Relaxed structures: Fm-3m HfN(100) on Fm-3m Au(100)

8 cells of HfN(100) on 9 of Au(100), with [010] along [011]; the film is strained by −3.4% and −3.4% in the plane and +1.2% along its normal. The learned potential PET-MAD placed the film on the substrate, for up to three pairs of terminations. DFT then relaxed up to 6 Å on each side of the interface, with the rest of the substrate held and the rest of the film rigid, and the same atoms of each slab alone.

The interface (54 Au, 48 Hf and 48 N atoms), relaxed in r2SCAN+rVV10:
150
Lattice="8.722 0 0 0 8.722 0 0 0 38.4" pbc="T T F"
Au 1.456 1.448 6.87
Au 4.364 1.448 6.87
Au 7.271 1.448 6.87
Au 1.456 4.355 6.87
Au 4.364 4.355 6.87
Au 7.271 4.355 6.87
Au 1.456 7.262 6.87
Au 4.364 7.262 6.87
Au 7.271 7.262 6.87
Au 0.001 2.9 8.907
Au 2.908 2.9 8.907
Au 5.816 2.9 8.907
Au 0.001 5.807 8.907
Au 2.908 5.807 8.907
Au 5.816 5.807 8.907
Au 0.001 8.715 8.907
Au 2.908 8.715 8.907
Au 5.816 8.715 8.907
Au 1.46 1.457 10.975
Au 4.368 1.457 10.975
Au 7.275 1.457 10.975
Au 1.46 4.364 10.975
Au 4.368 4.364 10.975
Au 7.275 4.364 10.975
Au 1.46 7.271 10.975
Au 4.368 7.271 10.975
Au 7.275 7.271 10.975
Au 0.014 0.012 13.006
Au 2.916 0.014 13.006
Au 5.814 0.012 13.007
Au 0.016 2.913 13.005
Au 2.917 2.913 13.017
Au 5.812 2.913 13.007
Au 0.014 5.813 13.007
Au 2.916 5.811 13.007
Au 5.814 5.812 13.007
Au 7.275 1.483 15.031
Au 7.275 4.345 15.034
Au 1.485 7.274 15.03
Au 4.347 7.274 15.037
Au 7.272 7.273 14.991
Au 1.475 1.473 15.066
Au 4.357 1.472 15.074
Au 1.474 4.355 15.069
Au 4.358 4.357 15.077
Au 0.01 0.011 17.066
Au 5.818 0.011 17.087
Au 0.01 5.816 17.074
Au 5.819 5.817 17.094
Au 0.002 2.913 17.186
Au 2.915 2.914 17.234
Au 5.836 2.913 17.182
Au 2.912 5.833 17.185
Au 2.912 8.721 17.186
Hf 7.323 0.769 19.405
Hf 7.323 5.096 19.423
Hf 0.805 7.292 19.387
Hf 5.129 7.292 19.435
Hf 2.961 0.742 19.826
Hf 0.773 2.931 19.82
Hf 5.151 2.931 19.835
Hf 2.962 5.12 19.832
N 0.769 0.737 20.03
N 5.154 0.741 20.036
N 2.963 2.931 20.04
N 0.771 5.125 20.032
N 5.153 5.121 20.038
N 7.327 7.293 19.959
N 7.322 2.931 20.071
N 2.963 7.292 20.072
N 2.962 0.751 22.11
N 0.782 2.931 22.106
N 5.142 2.931 22.114
N 2.962 5.111 22.113
N 7.324 5.117 22.144
N 5.15 7.292 22.139
Hf 7.325 7.293 22.118
Hf 0.761 0.73 22.222
Hf 5.163 0.73 22.227
N 7.324 0.745 22.15
Hf 7.325 2.931 22.232
Hf 0.761 5.132 22.224
Hf 5.163 5.132 22.229
N 0.777 7.292 22.157
Hf 2.962 7.292 22.232
Hf 2.961 2.93 22.275
Hf 2.963 0.751 24.463
Hf 7.324 0.751 24.491
Hf 0.783 2.931 24.462
Hf 5.142 2.931 24.464
Hf 2.963 5.111 24.463
Hf 7.324 5.111 24.49
Hf 0.783 7.292 24.493
Hf 5.143 7.292 24.488
N 0.776 0.744 24.612
N 5.15 0.744 24.614
N 2.962 2.931 24.63
N 7.324 2.931 24.622
N 0.776 5.118 24.612
N 5.15 5.118 24.614
N 2.962 7.292 24.622
N 7.325 7.292 24.583
Hf 0.782 0.751 26.834
N 2.963 0.751 26.834
Hf 5.143 0.751 26.834
N 7.324 0.751 26.834
N 0.782 2.931 26.834
Hf 2.963 2.931 26.834
N 5.143 2.931 26.834
Hf 7.324 2.931 26.834
Hf 0.782 5.112 26.834
N 2.963 5.112 26.834
Hf 5.143 5.112 26.834
N 7.324 5.112 26.834
N 0.782 7.292 26.834
Hf 2.963 7.292 26.834
N 5.143 7.292 26.834
Hf 7.324 7.292 26.834
N 0.784 0.75 29.119
Hf 2.963 0.75 29.115
N 5.145 0.75 29.119
Hf 7.324 0.75 29.115
Hf 0.783 2.931 29.115
N 2.964 2.931 29.119
Hf 5.144 2.931 29.115
N 7.325 2.931 29.119
N 0.784 5.111 29.119
Hf 2.963 5.111 29.115
N 5.145 5.111 29.119
Hf 7.324 5.111 29.115
Hf 0.783 7.292 29.115
N 2.964 7.292 29.119
Hf 5.144 7.292 29.115
N 7.325 7.292 29.119
Hf 0.786 0.751 31.295
Hf 5.147 0.751 31.295
Hf 2.966 2.932 31.295
Hf 7.327 2.932 31.295
Hf 0.786 5.112 31.295
Hf 5.147 5.112 31.295
Hf 2.966 7.293 31.295
Hf 7.327 7.293 31.295
N 2.966 0.751 31.536
N 7.327 0.751 31.536
N 0.785 2.932 31.536
N 5.146 2.932 31.536
N 2.966 5.112 31.536
N 7.327 5.112 31.536
N 0.785 7.293 31.536
N 5.146 7.293 31.536

The strained slab of Fm-3m HfN(100) alone (48 Hf and 48 N atoms), relaxed in r2SCAN+rVV10:
96
Lattice="8.722 0 0 0 8.722 0 0 0 25.6" pbc="T T F"
N 0.782 0.752 6.933
N 5.143 0.752 6.934
N 2.962 2.933 6.934
N 7.323 2.933 6.933
N 0.782 5.113 6.933
N 5.143 5.113 6.934
N 2.962 7.294 6.933
N 7.323 7.294 6.934
Hf 2.962 0.752 7.108
Hf 7.323 0.752 7.108
Hf 0.782 2.933 7.108
Hf 5.143 2.933 7.108
Hf 2.962 5.113 7.108
Hf 7.323 5.113 7.108
Hf 0.782 7.293 7.108
Hf 5.143 7.293 7.108
Hf 0.782 0.751 9.301
Hf 5.143 0.751 9.301
Hf 2.963 2.932 9.301
Hf 7.324 2.932 9.3
Hf 0.782 5.113 9.301
Hf 5.143 5.112 9.301
Hf 2.963 7.293 9.301
Hf 7.324 7.293 9.301
N 2.963 0.751 9.37
N 7.324 0.751 9.37
N 0.782 2.932 9.37
N 5.143 2.932 9.37
N 2.963 5.112 9.37
N 7.324 5.112 9.37
N 0.782 7.293 9.37
N 5.143 7.293 9.37
N 0.782 0.751 11.619
N 5.143 0.751 11.619
N 2.963 2.932 11.619
N 7.324 2.932 11.619
N 0.782 5.112 11.619
N 5.143 5.112 11.619
N 2.963 7.293 11.619
N 7.324 7.293 11.619
Hf 2.963 0.752 11.667
Hf 7.324 0.751 11.667
Hf 0.782 2.932 11.667
Hf 5.143 2.932 11.667
Hf 2.963 5.112 11.667
Hf 7.324 5.113 11.667
Hf 0.782 7.293 11.667
Hf 5.144 7.293 11.667
Hf 0.783 0.752 13.938
N 2.963 0.752 13.938
Hf 5.144 0.752 13.938
N 7.324 0.752 13.938
N 0.783 2.933 13.938
Hf 2.963 2.933 13.938
N 5.144 2.933 13.938
Hf 7.324 2.933 13.938
Hf 0.783 5.113 13.938
N 2.963 5.113 13.938
Hf 5.144 5.113 13.938
N 7.324 5.113 13.938
N 0.783 7.293 13.938
Hf 2.963 7.293 13.938
N 5.144 7.293 13.938
Hf 7.324 7.293 13.938
N 0.784 0.752 16.222
Hf 2.964 0.751 16.218
N 5.145 0.752 16.222
Hf 7.325 0.751 16.218
Hf 0.783 2.932 16.218
N 2.965 2.932 16.222
Hf 5.144 2.932 16.218
N 7.326 2.932 16.222
N 0.784 5.113 16.222
Hf 2.964 5.112 16.218
N 5.145 5.113 16.222
Hf 7.325 5.112 16.218
Hf 0.783 7.293 16.218
N 2.965 7.293 16.222
Hf 5.144 7.293 16.218
N 7.326 7.293 16.222
Hf 0.786 0.753 18.398
Hf 5.147 0.753 18.398
Hf 2.967 2.933 18.398
Hf 7.328 2.933 18.398
Hf 0.786 5.114 18.398
Hf 5.147 5.114 18.398
Hf 2.967 7.295 18.398
Hf 7.328 7.295 18.398
N 2.967 0.753 18.639
N 7.328 0.753 18.639
N 0.786 2.933 18.639
N 5.147 2.933 18.639
N 2.967 5.114 18.639
N 7.328 5.114 18.639
N 0.786 7.294 18.639
N 5.147 7.294 18.639
